Relaxed surfaces of Pd17Se15 (Pm-3m)

Miller indices refer to the conventional cell with roughly a = 10.6 Å. A slab's termination, or an adsorbate's site, needn't be the most stable one. Unless it was free, the lattice is the bulk crystal's, which may come from another functional.

A (110) slab with C added as an adsorbate (1 C, 68 Pd and 60 Se atoms), relaxed in RPBE with the first 69 atoms held:
129
Lattice="10.8731 0 0 0 15.3769 0 0 0 32.1203" pbc="T T F"
Se 0 0.087 6.293
Se 5.437 15.246 7.139
Pd 1.397 1.665 7.614
Pd 9.476 1.665 7.614
Pd 1.426 13.894 7.618
Pd 9.447 13.894 7.618
Se 3.607 2.483 8.449
Se 7.266 2.483 8.449
Se 3.575 12.88 8.391
Se 7.298 12.88 8.391
Pd 5.437 4.308 8.582
Se 3.274 5.953 8.893
Se 7.599 5.953 8.893
Se 2.994 9.351 8.943
Se 7.879 9.351 8.943
Pd 3.762 15.35 8.932
Pd 7.111 15.35 8.932
Pd 5.437 9.461 9.249
Pd 1.711 11.49 9.446
Pd 9.162 11.49 9.446
Se 0 13.297 9.511
Se 0 2.172 9.575
Pd 1.843 3.909 9.555
Pd 9.03 3.909 9.555
Pd 5.437 6.733 9.934
Pd 2.872 7.664 10.789
Pd 8.001 7.664 10.789
Se 0 5.17 10.862
Se 0 10.21 10.907
Se 5.437 11.241 10.896
Pd 0 7.683 11.048
Pd 3.787 13.068 10.951
Pd 7.087 13.068 10.951
Pd 3.773 2.096 11.078
Pd 7.1 2.096 11.078
Se 5.437 3.893 11.095
Se 2.546 15.285 11.168
Se 8.327 15.285 11.168
Pd 0 15.361 11.162
Pd 1.591 3.861 12.539
Pd 9.282 3.861 12.539
Pd 1.617 11.485 12.499
Pd 9.256 11.485 12.499
Se 2.95 5.922 12.635
Se 7.923 5.922 12.635
Se 2.933 9.404 12.603
Se 7.94 9.404 12.603
Pd 5.437 9.515 12.715
Pd 5.437 5.771 12.769
Se 0 13.419 12.94
Se 0 1.905 12.958
Pd 3.733 15.362 13.403
Pd 7.14 15.362 13.403
Se 3.604 12.791 13.495
Se 7.269 12.791 13.495
Se 3.549 2.543 13.571
Se 7.324 2.543 13.571
Se 0 7.623 13.556
Se 5.437 7.671 14.415
Pd 1.601 9.238 14.706
Pd 9.272 9.238 14.706
Pd 5.437 3.816 14.833
Pd 1.636 6.085 14.755
Pd 9.237 6.085 14.755
Pd 5.437 11.504 14.787
Pd 1.601 1.55 14.915
Pd 9.272 1.55 14.915
Pd 1.636 13.773 14.865
Pd 9.237 13.773 14.865
Se 5.437 15.359 15.21
Se 3.574 10.214 16.03
Se 7.326 10.24 16.047
Se 3.597 5.096 16.121
Se 7.267 5.112 16.119
Se 10.872 15.314 16.059
Pd 3.738 7.661 16.213
Pd 7.139 7.68 16.221
Se 10.871 5.72 16.673
Se 10.869 9.6 16.664
Pd 5.423 1.831 16.907
Pd 5.448 13.481 16.898
Se 2.928 1.712 17.022
Se 7.912 1.728 17.013
Se 2.96 13.617 16.988
Se 7.937 13.644 17.023
Pd 1.615 3.793 17.129
Pd 9.238 3.802 17.131
Pd 1.635 11.534 17.058
Pd 9.277 11.563 17.095
Pd 0.016 7.645 18.437
Se 2.557 7.61 18.449
Se 8.335 7.627 18.449
Pd 3.789 9.791 18.52
Se 5.458 11.592 18.549
Pd 7.147 9.838 18.561
Pd 10.87 15.366 18.564
Se 10.859 2.529 18.712
Se 5.431 3.583 18.704
Pd 3.781 5.395 18.666
Pd 7.07 5.42 18.655
Se 0.062 12.822 18.672
Pd 2.852 15.359 18.836
Pd 8.021 0.057 18.883
Pd 5.408 14.599 19.969
Se 0.01 5.633 20.114
Se 0.094 9.709 20.078
Pd 1.802 11.543 20.06
Pd 9.245 11.507 20.103
Pd 1.698 3.818 20.167
Pd 9.156 3.869 20.17
Pd 5.419 1.924 20.474
Se 2.98 1.692 20.682
Se 7.861 1.782 20.706
Pd 3.766 7.622 20.7
Pd 7.113 7.692 20.689
Se 3.052 13.665 20.743
Se 8.402 13.773 20.802
C 6.596 13.537 21.014
Se 3.616 10.138 21.125
Se 3.57 5.174 21.241
Se 7.271 5.233 21.225
Se 7.312 10.216 21.162
Pd 5.376 12.053 21.202
Pd 1.414 6.141 22.046
Pd 9.437 6.188 22.015
Pd 9.513 9.308 22.02
Pd 1.457 9.239 22.068
Se 5.452 7.517 22.481
Se 10.86 7.711 23.385

A (110) slab with C added as an adsorbate (1 C, 68 Pd and 60 Se atoms), relaxed in RPBE with the first 69 atoms held:
129
Lattice="10.8731 0 0 0 15.3769 0 0 0 32.1203" pbc="T T F"
Se 0 0.087 6.293
Se 5.437 15.246 7.139
Pd 1.397 1.665 7.614
Pd 9.476 1.665 7.614
Pd 1.426 13.894 7.618
Pd 9.447 13.894 7.618
Se 3.607 2.483 8.449
Se 7.266 2.483 8.449
Se 3.575 12.88 8.391
Se 7.298 12.88 8.391
Pd 5.437 4.308 8.582
Se 3.274 5.953 8.893
Se 7.599 5.953 8.893
Se 2.994 9.351 8.943
Se 7.879 9.351 8.943
Pd 3.762 15.35 8.932
Pd 7.111 15.35 8.932
Pd 5.437 9.461 9.249
Pd 1.711 11.49 9.446
Pd 9.162 11.49 9.446
Se 0 13.297 9.511
Se 0 2.172 9.575
Pd 1.843 3.909 9.555
Pd 9.03 3.909 9.555
Pd 5.437 6.733 9.934
Pd 2.872 7.664 10.789
Pd 8.001 7.664 10.789
Se 0 5.17 10.862
Se 0 10.21 10.907
Se 5.437 11.241 10.896
Pd 0 7.683 11.048
Pd 3.787 13.068 10.951
Pd 7.087 13.068 10.951
Pd 3.773 2.096 11.078
Pd 7.1 2.096 11.078
Se 5.437 3.893 11.095
Se 2.546 15.285 11.168
Se 8.327 15.285 11.168
Pd 0 15.361 11.162
Pd 1.591 3.861 12.539
Pd 9.282 3.861 12.539
Pd 1.617 11.485 12.499
Pd 9.256 11.485 12.499
Se 2.95 5.922 12.635
Se 7.923 5.922 12.635
Se 2.933 9.404 12.603
Se 7.94 9.404 12.603
Pd 5.437 9.515 12.715
Pd 5.437 5.771 12.769
Se 0 13.419 12.94
Se 0 1.905 12.958
Pd 3.733 15.362 13.403
Pd 7.14 15.362 13.403
Se 3.604 12.791 13.495
Se 7.269 12.791 13.495
Se 3.549 2.543 13.571
Se 7.324 2.543 13.571
Se 0 7.623 13.556
Se 5.437 7.671 14.415
Pd 1.601 9.238 14.706
Pd 9.272 9.238 14.706
Pd 5.437 3.816 14.833
Pd 1.636 6.085 14.755
Pd 9.237 6.085 14.755
Pd 5.437 11.504 14.787
Pd 1.601 1.55 14.915
Pd 9.272 1.55 14.915
Pd 1.636 13.773 14.865
Pd 9.237 13.773 14.865
Se 5.437 0.02 15.182
Se 7.325 10.199 16.038
Se 3.596 5.114 16.117
Se 7.278 5.121 16.131
Se 3.567 10.212 16.084
Se 10.871 15.288 16.076
Pd 3.739 7.669 16.193
Pd 7.097 7.679 16.333
Se 10.839 5.752 16.698
Se 0.009 9.554 16.729
Pd 5.438 13.525 16.8
Pd 5.431 1.854 16.89
Se 7.922 1.687 17.008
Se 2.929 1.759 16.976
Se 2.931 13.594 16.96
Se 7.942 13.553 16.969
Pd 1.555 3.801 17.095
Pd 9.258 3.77 17.1
Pd 1.597 11.501 17.151
Pd 9.256 11.455 17.178
Se 2.567 7.629 18.411
Pd 7.039 9.881 18.528
Se 5.447 11.777 18.531
Pd 10.853 7.672 18.552
Pd 10.86 15.258 18.593
Pd 2.858 0.003 18.729
Se 10.805 2.441 18.716
Se 5.439 3.54 18.734
Pd 3.735 5.346 18.658
Pd 7.049 5.426 18.663
Se 8.24 7.69 18.686
Pd 3.824 9.905 18.666
Se 10.864 12.702 18.842
Pd 8.009 15.257 18.785
Pd 5.46 14.107 19.97
Pd 1.652 3.67 20.134
Pd 9.042 3.712 20.093
Se 10.754 5.525 20.117
Pd 5.405 1.574 20.23
Pd 1.933 11.7 20.18
Se 0.437 9.676 20.413
Pd 9.326 11.316 20.486
Se 7.829 1.563 20.63
Pd 3.757 7.421 20.596
Se 2.966 1.575 20.656
Se 3.09 13.888 20.662
Pd 6.435 11.617 20.815
Se 7.903 13.683 20.772
Se 4.041 10.678 21.149
Se 3.477 4.941 21.192
Se 7.232 5.303 21.174
Pd 7.219 7.924 21.212
C 3.754 8.97 21.953
Pd 1.334 5.742 22.095
Pd 9.413 6.063 22.088
Se 7.766 10.153 22.19
Pd 9.942 9.118 22.34
Pd 1.812 8.592 22.382
Se 5.135 7.907 22.696
Se 0.063 7.26 23.635

A (110) slab with O added as an adsorbate (1 O, 68 Pd and 60 Se atoms), relaxed in RPBE with the first 69 atoms held:
129
Lattice="10.8731 0 0 0 15.3769 0 0 0 32.1203" pbc="T T F"
Se 0 0.087 6.293
Se 5.437 15.246 7.139
Pd 1.397 1.665 7.614
Pd 9.476 1.665 7.614
Pd 1.426 13.894 7.618
Pd 9.447 13.894 7.618
Se 3.607 2.483 8.449
Se 7.266 2.483 8.449
Se 3.575 12.88 8.391
Se 7.298 12.88 8.391
Pd 5.437 4.308 8.582
Se 3.274 5.953 8.893
Se 7.599 5.953 8.893
Se 2.994 9.351 8.943
Se 7.879 9.351 8.943
Pd 3.762 15.35 8.932
Pd 7.111 15.35 8.932
Pd 5.437 9.461 9.249
Pd 1.711 11.49 9.446
Pd 9.162 11.49 9.446
Se 0 13.297 9.511
Se 0 2.172 9.575
Pd 1.843 3.909 9.555
Pd 9.03 3.909 9.555
Pd 5.437 6.733 9.934
Pd 2.872 7.664 10.789
Pd 8.001 7.664 10.789
Se 0 5.17 10.862
Se 0 10.21 10.907
Se 5.437 11.241 10.896
Pd 0 7.683 11.048
Pd 3.787 13.068 10.951
Pd 7.087 13.068 10.951
Pd 3.773 2.096 11.078
Pd 7.1 2.096 11.078
Se 5.437 3.893 11.095
Se 2.546 15.285 11.168
Se 8.327 15.285 11.168
Pd 0 15.361 11.162
Pd 1.591 3.861 12.539
Pd 9.282 3.861 12.539
Pd 1.617 11.485 12.499
Pd 9.256 11.485 12.499
Se 2.95 5.922 12.635
Se 7.923 5.922 12.635
Se 2.933 9.404 12.603
Se 7.94 9.404 12.603
Pd 5.437 9.515 12.715
Pd 5.437 5.771 12.769
Se 0 13.419 12.94
Se 0 1.905 12.958
Pd 3.733 15.362 13.403
Pd 7.14 15.362 13.403
Se 3.604 12.791 13.495
Se 7.269 12.791 13.495
Se 3.549 2.543 13.571
Se 7.324 2.543 13.571
Se 0 7.623 13.556
Se 5.437 7.671 14.415
Pd 1.601 9.238 14.706
Pd 9.272 9.238 14.706
Pd 5.437 3.816 14.833
Pd 1.636 6.085 14.755
Pd 9.237 6.085 14.755
Pd 5.437 11.504 14.787
Pd 1.601 1.55 14.915
Pd 9.272 1.55 14.915
Pd 1.636 13.773 14.865
Pd 9.237 13.773 14.865
Se 5.437 15.361 15.198
Se 3.611 5.106 16.14
Se 7.262 5.106 16.14
Se 3.556 10.223 16.062
Se 7.317 10.223 16.062
Se 0 15.31 16.066
Pd 3.741 7.671 16.238
Pd 7.132 7.671 16.238
Se 0 5.732 16.676
Se 0 9.573 16.662
Pd 5.437 13.456 16.836
Pd 5.437 1.825 16.899
Se 2.931 1.713 17.013
Se 7.942 1.713 17.013
Se 2.949 13.598 16.972
Se 7.924 13.598 16.972
Pd 1.605 3.796 17.109
Pd 9.268 3.796 17.109
Pd 1.584 11.535 17.066
Pd 9.289 11.535 17.066
Pd 0 7.65 18.447
Se 2.586 7.591 18.494
Se 8.287 7.591 18.494
Pd 3.8 9.792 18.571
Pd 7.073 9.792 18.571
Se 5.437 11.618 18.551
Pd 0 15.364 18.577
Se 0 2.507 18.728
Se 5.437 3.519 18.743
Pd 3.805 5.36 18.691
Pd 7.068 5.36 18.691
Se 0 12.851 18.752
Pd 2.877 15.332 18.816
Pd 7.996 15.332 18.816
Pd 5.437 14.373 19.671
Se 0 9.842 20.015
Pd 1.833 11.589 20.038
Pd 9.04 11.589 20.038
Pd 1.721 3.765 20.143
Pd 9.152 3.765 20.143
Se 0 5.58 20.096
Pd 5.437 1.72 20.378
Se 2.99 1.621 20.666
Se 7.883 1.621 20.666
Se 3.261 13.627 20.717
Se 7.612 13.627 20.717
Pd 3.845 7.663 20.864
Pd 7.028 7.663 20.864
Pd 5.437 12 21.09
Se 3.568 5.153 21.224
Se 7.305 5.153 21.224
Se 3.601 10.198 21.162
Se 7.272 10.198 21.162
Pd 1.426 6.214 21.981
Pd 9.447 6.214 21.981
Pd 1.393 9.36 21.986
Pd 9.48 9.36 21.986
Se 5.437 7.527 22.767
Se 0 7.782 23.292
O 5.437 8.955 23.646

A (110) slab with O added as an adsorbate (1 O, 68 Pd and 60 Se atoms), relaxed in RPBE with the first 69 atoms held:
129
Lattice="10.8731 0 0 0 15.3769 0 0 0 32.1203" pbc="T T F"
Se 0 0.087 6.293
Se 5.437 15.246 7.139
Pd 1.397 1.665 7.614
Pd 9.476 1.665 7.614
Pd 1.426 13.894 7.618
Pd 9.447 13.894 7.618
Se 3.607 2.483 8.449
Se 7.266 2.483 8.449
Se 3.575 12.88 8.391
Se 7.298 12.88 8.391
Pd 5.437 4.308 8.582
Se 3.274 5.953 8.893
Se 7.599 5.953 8.893
Se 2.994 9.351 8.943
Se 7.879 9.351 8.943
Pd 3.762 15.35 8.932
Pd 7.111 15.35 8.932
Pd 5.437 9.461 9.249
Pd 1.711 11.49 9.446
Pd 9.162 11.49 9.446
Se 0 13.297 9.511
Se 0 2.172 9.575
Pd 1.843 3.909 9.555
Pd 9.03 3.909 9.555
Pd 5.437 6.733 9.934
Pd 2.872 7.664 10.789
Pd 8.001 7.664 10.789
Se 0 5.17 10.862
Se 0 10.21 10.907
Se 5.437 11.241 10.896
Pd 0 7.683 11.048
Pd 3.787 13.068 10.951
Pd 7.087 13.068 10.951
Pd 3.773 2.096 11.078
Pd 7.1 2.096 11.078
Se 5.437 3.893 11.095
Se 2.546 15.285 11.168
Se 8.327 15.285 11.168
Pd 0 15.361 11.162
Pd 1.591 3.861 12.539
Pd 9.282 3.861 12.539
Pd 1.617 11.485 12.499
Pd 9.256 11.485 12.499
Se 2.95 5.922 12.635
Se 7.923 5.922 12.635
Se 2.933 9.404 12.603
Se 7.94 9.404 12.603
Pd 5.437 9.515 12.715
Pd 5.437 5.771 12.769
Se 0 13.419 12.94
Se 0 1.905 12.958
Pd 3.733 15.362 13.403
Pd 7.14 15.362 13.403
Se 3.604 12.791 13.495
Se 7.269 12.791 13.495
Se 3.549 2.543 13.571
Se 7.324 2.543 13.571
Se 0 7.623 13.556
Se 5.437 7.671 14.415
Pd 1.601 9.238 14.706
Pd 9.272 9.238 14.706
Pd 5.437 3.816 14.833
Pd 1.636 6.085 14.755
Pd 9.237 6.085 14.755
Pd 5.437 11.504 14.787
Pd 1.601 1.55 14.915
Pd 9.272 1.55 14.915
Pd 1.636 13.773 14.865
Pd 9.237 13.773 14.865
Se 5.439 15.369 15.207
Se 3.563 10.231 16.048
Se 3.586 5.096 16.118
Se 7.27 5.11 16.121
Se 7.301 10.23 16.054
Se 0 15.313 16.058
Pd 3.743 7.674 16.231
Pd 7.135 7.676 16.214
Se 0.012 5.727 16.678
Se 10.867 9.598 16.666
Pd 5.446 1.834 16.922
Pd 5.442 13.48 16.866
Se 2.953 1.685 17.039
Se 7.943 1.73 17.013
Se 2.951 13.602 16.977
Se 7.927 13.63 16.993
Pd 1.625 3.776 17.142
Pd 9.256 3.808 17.115
Pd 9.247 11.544 17.087
Pd 1.591 11.551 17.085
Se 2.545 7.682 18.471
Se 8.311 7.65 18.456
Pd 10.867 7.682 18.453
Pd 10.865 0.002 18.562
Pd 3.783 5.452 18.65
Pd 7.066 9.834 18.558
Pd 3.73 9.906 18.557
Se 5.417 11.673 18.601
Se 10.859 2.534 18.716
Se 5.422 3.607 18.707
Pd 7.073 5.428 18.657
Se 10.814 12.85 18.69
Pd 8.048 0.004 18.827
Pd 2.825 15.334 18.809
Pd 5.557 14.506 19.762
Pd 9.139 3.84 20.15
Se 10.848 5.643 20.095
Se 10.87 9.83 20.105
Pd 1.648 11.631 20.115
Pd 9.062 11.572 20.092
Pd 1.698 3.854 20.153
Pd 5.414 1.834 20.361
O 2.624 13.655 20.382
Se 2.957 1.706 20.61
Se 7.861 1.71 20.658
Pd 3.749 7.696 20.725
Pd 7.087 7.663 20.697
Se 7.735 13.664 20.773
Se 3.564 10.251 21.119
Se 3.571 5.222 21.217
Se 7.271 5.203 21.225
Se 7.272 10.162 21.176
Pd 5.528 12.024 21.243
Se 4.003 13.932 21.501
Pd 1.403 6.165 22.012
Pd 9.43 6.194 22.012
Pd 1.413 9.295 22.033
Pd 9.465 9.322 22.056
Se 5.425 7.508 22.5
Se 10.869 7.729 23.362

A (110) slab with O added as an adsorbate (1 O, 68 Pd and 60 Se atoms), relaxed in RPBE with the first 69 atoms held:
129
Lattice="10.8731 0 0 0 15.3769 0 0 0 32.1203" pbc="T T F"
Se 0 0.087 6.293
Se 5.437 15.246 7.139
Pd 1.397 1.665 7.614
Pd 9.476 1.665 7.614
Pd 1.426 13.894 7.618
Pd 9.447 13.894 7.618
Se 3.607 2.483 8.449
Se 7.266 2.483 8.449
Se 3.575 12.88 8.391
Se 7.298 12.88 8.391
Pd 5.437 4.308 8.582
Se 3.274 5.953 8.893
Se 7.599 5.953 8.893
Se 2.994 9.351 8.943
Se 7.879 9.351 8.943
Pd 3.762 15.35 8.932
Pd 7.111 15.35 8.932
Pd 5.437 9.461 9.249
Pd 1.711 11.49 9.446
Pd 9.162 11.49 9.446
Se 0 13.297 9.511
Se 0 2.172 9.575
Pd 1.843 3.909 9.555
Pd 9.03 3.909 9.555
Pd 5.437 6.733 9.934
Pd 2.872 7.664 10.789
Pd 8.001 7.664 10.789
Se 0 5.17 10.862
Se 0 10.21 10.907
Se 5.437 11.241 10.896
Pd 0 7.683 11.048
Pd 3.787 13.068 10.951
Pd 7.087 13.068 10.951
Pd 3.773 2.096 11.078
Pd 7.1 2.096 11.078
Se 5.437 3.893 11.095
Se 2.546 15.285 11.168
Se 8.327 15.285 11.168
Pd 0 15.361 11.162
Pd 1.591 3.861 12.539
Pd 9.282 3.861 12.539
Pd 1.617 11.485 12.499
Pd 9.256 11.485 12.499
Se 2.95 5.922 12.635
Se 7.923 5.922 12.635
Se 2.933 9.404 12.603
Se 7.94 9.404 12.603
Pd 5.437 9.515 12.715
Pd 5.437 5.771 12.769
Se 0 13.419 12.94
Se 0 1.905 12.958
Pd 3.733 15.362 13.403
Pd 7.14 15.362 13.403
Se 3.604 12.791 13.495
Se 7.269 12.791 13.495
Se 3.549 2.543 13.571
Se 7.324 2.543 13.571
Se 0 7.623 13.556
Se 5.437 7.671 14.415
Pd 1.601 9.238 14.706
Pd 9.272 9.238 14.706
Pd 5.437 3.816 14.833
Pd 1.636 6.085 14.755
Pd 9.237 6.085 14.755
Pd 5.437 11.504 14.787
Pd 1.601 1.55 14.915
Pd 9.272 1.55 14.915
Pd 1.636 13.773 14.865
Pd 9.237 13.773 14.865
Se 5.438 15.352 15.202
Se 7.308 10.212 16.026
Se 3.604 5.108 16.134
Se 7.265 5.105 16.149
Se 3.554 10.217 16.063
Se -0.001 15.308 16.071
Pd 7.118 7.67 16.224
Pd 3.776 7.677 16.286
Se 0.001 5.735 16.69
Se -0.001 9.555 16.663
Pd 5.445 1.828 16.883
Pd 5.44 13.473 16.87
Se 2.943 1.719 16.993
Se 7.941 1.705 17.013
Se 2.943 13.584 16.959
Se 7.919 13.591 16.967
Pd 1.59 3.782 17.114
Pd 9.275 3.789 17.137
Pd 1.57 11.53 17.063
Pd 9.265 11.515 17.059
Pd 0.01 7.635 18.485
Se 8.287 7.59 18.497
Pd 7.089 9.806 18.505
Se 2.624 7.548 18.584
Pd 3.848 9.742 18.576
Se 5.449 11.633 18.628
Pd 10.85 15.312 18.588
Pd 3.802 5.316 18.682
Pd 7.066 5.344 18.701
Se 10.829 12.797 18.738
Se 10.865 2.461 18.767
Se 5.443 3.475 18.758
Pd 2.876 15.316 18.779
Pd 7.943 15.301 18.82
Se 10.736 9.775 19.997
Pd 8.926 11.541 20.021
Pd 1.78 11.55 20.029
Pd 5.389 13.915 19.987
Pd 5.452 1.373 20.082
Pd 1.801 3.644 20.126
Se 0.102 5.487 20.096
Pd 9.139 3.731 20.215
Se 3.001 13.68 20.639
Se 3.052 1.526 20.693
Se 7.862 1.558 20.702
Se 7.738 13.623 20.721
Pd 3.657 7.735 20.848
Pd 7.276 7.704 20.79
Pd 6.259 11.155 20.96
Se 3.586 10.227 21.135
Se 3.523 5.169 21.223
Se 7.325 5.155 21.237
Pd 9.492 6.125 21.941
Pd 9.267 9.378 21.944
Pd 1.411 6.283 22
Pd 1.272 9.443 21.971
O 4.608 7.84 22.838
Se 6.317 7.904 23.033
Se 7.194 10.221 23.015
Se 10.771 7.819 23.244

A (110) slab with O added as an adsorbate (1 O, 68 Pd and 60 Se atoms), relaxed in RPBE with the first 69 atoms held:
129
Lattice="10.8731 0 0 0 15.3769 0 0 0 32.1203" pbc="T T F"
Se 0 0.087 6.293
Se 5.437 15.246 7.139
Pd 1.397 1.665 7.614
Pd 9.476 1.665 7.614
Pd 1.426 13.894 7.618
Pd 9.447 13.894 7.618
Se 3.607 2.483 8.449
Se 7.266 2.483 8.449
Se 3.575 12.88 8.391
Se 7.298 12.88 8.391
Pd 5.437 4.308 8.582
Se 3.274 5.953 8.893
Se 7.599 5.953 8.893
Se 2.994 9.351 8.943
Se 7.879 9.351 8.943
Pd 3.762 15.35 8.932
Pd 7.111 15.35 8.932
Pd 5.437 9.461 9.249
Pd 1.711 11.49 9.446
Pd 9.162 11.49 9.446
Se 0 13.297 9.511
Se 0 2.172 9.575
Pd 1.843 3.909 9.555
Pd 9.03 3.909 9.555
Pd 5.437 6.733 9.934
Pd 2.872 7.664 10.789
Pd 8.001 7.664 10.789
Se 0 5.17 10.862
Se 0 10.21 10.907
Se 5.437 11.241 10.896
Pd 0 7.683 11.048
Pd 3.787 13.068 10.951
Pd 7.087 13.068 10.951
Pd 3.773 2.096 11.078
Pd 7.1 2.096 11.078
Se 5.437 3.893 11.095
Se 2.546 15.285 11.168
Se 8.327 15.285 11.168
Pd 0 15.361 11.162
Pd 1.591 3.861 12.539
Pd 9.282 3.861 12.539
Pd 1.617 11.485 12.499
Pd 9.256 11.485 12.499
Se 2.95 5.922 12.635
Se 7.923 5.922 12.635
Se 2.933 9.404 12.603
Se 7.94 9.404 12.603
Pd 5.437 9.515 12.715
Pd 5.437 5.771 12.769
Se 0 13.419 12.94
Se 0 1.905 12.958
Pd 3.733 15.362 13.403
Pd 7.14 15.362 13.403
Se 3.604 12.791 13.495
Se 7.269 12.791 13.495
Se 3.549 2.543 13.571
Se 7.324 2.543 13.571
Se 0 7.623 13.556
Se 5.437 7.671 14.415
Pd 1.601 9.238 14.706
Pd 9.272 9.238 14.706
Pd 5.437 3.816 14.833
Pd 1.636 6.085 14.755
Pd 9.237 6.085 14.755
Pd 5.437 11.504 14.787
Pd 1.601 1.55 14.915
Pd 9.272 1.55 14.915
Pd 1.636 13.773 14.865
Pd 9.237 13.773 14.865
Se 5.435 15.354 15.21
Se 7.304 10.216 16.024
Se 3.615 5.117 16.149
Se 7.269 5.105 16.119
Se 3.565 10.217 16.089
Se -0.001 15.306 16.068
Pd 7.11 7.67 16.224
Pd 3.764 7.677 16.278
Se 0.002 5.742 16.68
Se 10.87 9.558 16.668
Pd 5.437 1.828 16.906
Pd 5.434 13.485 16.89
Se 2.94 1.715 17.001
Se 7.935 1.727 17.004
Se 2.932 13.575 16.969
Se 7.922 13.602 16.973
Pd 1.594 3.787 17.078
Pd 9.272 3.799 17.113
Pd 1.579 11.514 17.08
Pd 9.252 11.517 17.071
Pd 0.001 7.636 18.468
Se 8.274 7.617 18.474
Pd 7.093 9.844 18.525
Se 2.622 7.582 18.573
Pd 10.858 15.306 18.591
Se 0.005 2.474 18.717
Pd 3.802 5.341 18.71
Pd 7.067 5.34 18.666
Pd 3.833 9.795 18.653
Se 5.444 11.685 18.701
Se 10.82 12.773 18.719
Se 5.43 3.475 18.79
Pd 2.803 15.306 18.767
Pd 8.04 15.347 18.788
Se 10.648 9.709 20.046
Pd 8.911 11.518 20.025
Pd 1.786 3.695 20.059
Se 0.127 5.559 20.085
Pd 1.691 11.477 20.052
Pd 9.192 3.778 20.168
Pd 5.456 1.575 20.309
Pd 5.4 13.613 20.31
Se 2.965 1.563 20.648
Pd 7.049 7.558 20.629
Se 2.9 13.616 20.6
Se 7.865 13.667 20.646
Se 7.95 1.614 20.671
Pd 3.763 7.749 20.905
Pd 6.217 10.91 21.038
Se 7.319 5.085 21.194
Se 3.526 10.211 21.217
Se 3.497 5.197 21.265
O 5.378 15.288 21.403
Pd 9.459 6.086 21.907
Pd 9.018 9.188 21.869
Pd 1.397 6.376 22.017
Pd 1.174 9.426 22.03
Se 5.618 7.648 22.626
Se 6.885 9.714 23.007
Se 10.628 7.803 23.266

A (110) slab (68 Pd and 60 Se atoms), relaxed in RPBE with the first 69 atoms held:
128
Lattice="10.8731 0 0 0 15.3769 0 0 0 32.1203" pbc="T T F"
Se 0 0.087 6.293
Se 5.437 15.246 7.139
Pd 1.397 1.665 7.614
Pd 9.476 1.665 7.614
Pd 1.426 13.894 7.618
Pd 9.447 13.894 7.618
Se 3.607 2.483 8.449
Se 7.266 2.483 8.449
Se 3.575 12.88 8.391
Se 7.298 12.88 8.391
Pd 5.437 4.308 8.582
Se 3.274 5.953 8.893
Se 7.599 5.953 8.893
Se 2.994 9.351 8.943
Se 7.879 9.351 8.943
Pd 3.762 15.35 8.932
Pd 7.111 15.35 8.932
Pd 5.437 9.461 9.249
Pd 1.711 11.49 9.446
Pd 9.162 11.49 9.446
Se 0 13.297 9.511
Se 0 2.172 9.575
Pd 1.843 3.909 9.555
Pd 9.03 3.909 9.555
Pd 5.437 6.733 9.934
Pd 2.872 7.664 10.789
Pd 8.001 7.664 10.789
Se 0 5.17 10.862
Se 0 10.21 10.907
Se 5.437 11.241 10.896
Pd 0 7.683 11.048
Pd 3.787 13.068 10.951
Pd 7.087 13.068 10.951
Pd 3.773 2.096 11.078
Pd 7.1 2.096 11.078
Se 5.437 3.893 11.095
Se 2.546 15.285 11.168
Se 8.327 15.285 11.168
Pd 0 15.361 11.162
Pd 1.591 3.861 12.539
Pd 9.282 3.861 12.539
Pd 1.617 11.485 12.499
Pd 9.256 11.485 12.499
Se 2.95 5.922 12.635
Se 7.923 5.922 12.635
Se 2.933 9.404 12.603
Se 7.94 9.404 12.603
Pd 5.437 9.515 12.715
Pd 5.437 5.771 12.769
Se 0 13.419 12.94
Se 0 1.905 12.958
Pd 3.733 15.362 13.403
Pd 7.14 15.362 13.403
Se 3.604 12.791 13.495
Se 7.269 12.791 13.495
Se 3.549 2.543 13.571
Se 7.324 2.543 13.571
Se 0 7.623 13.556
Se 5.437 7.671 14.415
Pd 1.601 9.238 14.706
Pd 9.272 9.238 14.706
Pd 5.437 3.816 14.833
Pd 1.636 6.085 14.755
Pd 9.237 6.085 14.755
Pd 5.437 11.504 14.787
Pd 1.601 1.55 14.915
Pd 9.272 1.55 14.915
Pd 1.636 13.773 14.865
Pd 9.237 13.773 14.865
Se 5.437 15.363 15.199
Se 7.304 10.211 16.028
Se 7.276 5.096 16.129
Se 3.557 10.222 16.077
Se -0.001 15.309 16.068
Se 3.618 5.121 16.152
Pd 7.118 7.663 16.223
Pd 3.764 7.681 16.28
Se 0.003 5.734 16.687
Se 0.006 9.563 16.663
Pd 5.448 1.832 16.894
Pd 5.435 13.489 16.855
Se 2.947 1.722 16.992
Se 7.948 1.7 17.022
Se 2.94 13.591 16.959
Se 7.915 13.596 16.965
Pd 1.602 3.79 17.097
Pd 9.277 3.784 17.138
Pd 1.573 11.533 17.069
Pd 9.261 11.519 17.054
Pd 0.026 7.645 18.472
Se 8.309 7.611 18.463
Pd 7.093 9.832 18.524
Se 2.63 7.584 18.574
Pd 3.838 9.8 18.619
Se 5.452 11.669 18.613
Pd 10.852 15.321 18.584
Se 0.02 2.477 18.746
Pd 3.81 5.338 18.706
Pd 7.084 5.338 18.674
Se 10.825 12.802 18.726
Se 5.442 3.487 18.765
Pd 2.862 15.32 18.777
Pd 7.955 15.297 18.829
Se 10.694 9.779 20.02
Pd 8.924 11.561 20.023
Pd 5.379 13.947 19.977
Pd 1.818 3.689 20.103
Se 0.139 5.531 20.104
Pd 1.751 11.559 20.052
Pd 5.471 1.46 20.169
Pd 9.189 3.751 20.206
Pd 7.125 7.579 20.632
Se 2.991 13.691 20.638
Se 3.054 1.559 20.667
Se 7.903 1.572 20.696
Se 7.706 13.613 20.741
Pd 3.802 7.816 20.894
Pd 6.191 11.221 20.947
Se 7.337 5.107 21.21
Se 3.567 10.279 21.2
Se 3.541 5.259 21.259
Pd 9.078 9.264 21.84
Pd 9.479 6.114 21.913
Pd 1.424 6.405 21.992
Pd 1.207 9.475 22
Se 5.679 7.849 22.586
Se 6.933 9.944 22.898
Se 10.67 7.845 23.24
